Relaxed point defects in Na2N3C2B5 (C2/c)

Each is one defect in a periodic cell, named by the atoms that it adds and removes. Nearby atoms may have rearranged, and its site needn't be the most stable one. Unless it was free, the lattice is the bulk crystal's, which may come from another functional.

One N vacancy (B50C20N29Na20, net moment 1 μB), relaxed in r2SCAN:
119
Lattice="5.1826 0 -8.9665 2.6125 0 17.9206 -11.6714 -11.2278 8.9728" pbc="T T T"
C 2.611 -0.724 -2.377
B 3.915 -1.484 -2.322
B -1.322 -5.977 -2.151
B 0.001 -3.697 -2.177
N 1.296 -2.973 -2.242
B 1.296 -1.494 -2.242
N 5.189 -0.725 -2.234
C -0.019 -5.215 -2.096
Na -1.562 -4.375 0.03
Na 1.55 -0.11 -0.04
C -6.483 -10.428 2.102
C 0.017 -3.755 2.109
B -5.138 -9.749 2.159
N -5.158 -8.276 2.232
N -1.296 -6.006 2.242
B -0.004 -5.277 2.181
B -1.296 -2.973 2.242
B 1.32 -2.999 2.167
N -1.296 -1.485 2.242
N 1.291 -1.499 2.218
B 5.193 -0.768 2.235
B -0.017 -0.745 2.178
B -3.891 -7.499 2.312
N -3.887 -6.016 2.267
B -2.587 -5.277 2.302
B 2.58 -0.768 2.293
C -2.608 -3.755 2.374
C 3.878 -1.54 2.36
Na -7.517 -10.975 4.46
Na -4.187 -9.07 4.516
Na -4.155 -4.586 4.525
Na -1.029 -4.375 4.453
Na 2.335 -2.339 4.508
B -1.269 -5.977 6.634
C -2.572 -5.215 6.579
C 3.918 -2.971 6.585
B -9.082 -10.435 6.684
N -7.779 -9.709 6.746
B -7.757 -8.223 6.69
B -2.593 -8.188 6.651
N -3.887 -7.464 6.725
N -1.291 -7.463 6.679
B -3.887 -5.985 6.725
N 0.006 -5.217 6.714
B -2.593 -3.697 6.66
B 2.602 -3.741 6.719
N -1.29 -2.971 6.702
B 3.896 -1.452 6.661
N 2.602 -0.728 6.719
N 5.197 -0.725 6.705
B -6.504 -10.469 6.813
B -5.181 -8.188 6.799
N -6.483 -7.463 6.77
B -0.016 -3.732 6.781
B 1.308 -1.452 6.776
C -5.201 -9.707 6.873
C 1.286 -2.971 6.852
Na -3.587 -9.07 8.934
Na -3.619 -4.586 8.925
Na 2.869 -2.339 8.929
Na -6.729 -8.889 9.002
Na -0.233 -6.669 8.963
Na -0.253 -2.149 8.98
C -5.172 -8.266 11.075
B -3.882 -7.499 11.138
C 1.326 -1.54 11.077
B 2.624 -0.768 11.144
N -9.062 -10.514 11.205
N -6.478 -10.515 11.208
B -5.191 -9.786 11.154
N -2.616 -8.276 11.217
B -1.331 -7.586 11.153
B -6.478 -7.488 11.208
N -3.887 -6.016 11.183
B -2.602 -5.28 11.245
B 0.011 -5.272 11.202
N -2.584 -3.784 11.208
N 0.011 -3.794 11.202
N 2.605 -3.784 11.196
B 1.303 -3.06 11.152
N 3.913 -1.499 11.22
B -7.765 -9.786 11.262
C -7.785 -8.266 11.341
C -1.289 -6.072 11.27
B -1.282 -3.06 11.252
B 3.884 -2.999 11.27
B 5.221 -0.745 11.259
Na -6.228 -8.889 13.414
Na 0.254 -6.669 13.441
Na 0.274 -2.149 13.424
Na -2.811 -6.89 13.459
Na 3.653 -0.11 13.477
C -7.755 -9.707 15.543
B -6.453 -10.469 15.603
C -1.264 -7.462 15.575
B -1.287 -5.944 15.645
B 0.037 -3.732 15.623
B -9.07 -10.477 15.691
B -3.875 -10.435 15.732
N -5.177 -9.709 15.67
N -2.581 -9.71 15.685
B -5.199 -8.223 15.726
B -2.581 -8.232 15.685
B -3.874 -5.944 15.726
N -2.581 -5.219 15.685
N 0.015 -5.217 15.69
N 1.312 -2.971 15.702
C -3.897 -7.462 15.796
B 1.289 -1.484 15.759
C 2.592 -0.724 15.814
Na -2.351 -6.89 17.911
Na -5.439 -10.975 17.956
C -3.873 -6.072 20.101
B -2.559 -5.28 20.125
N -9.077 -10.514 20.178
B -5.172 -9.57 20.168
B -3.83 -7.586 20.218
C -6.473 -10.428 20.315
B -7.818 -9.749 20.258
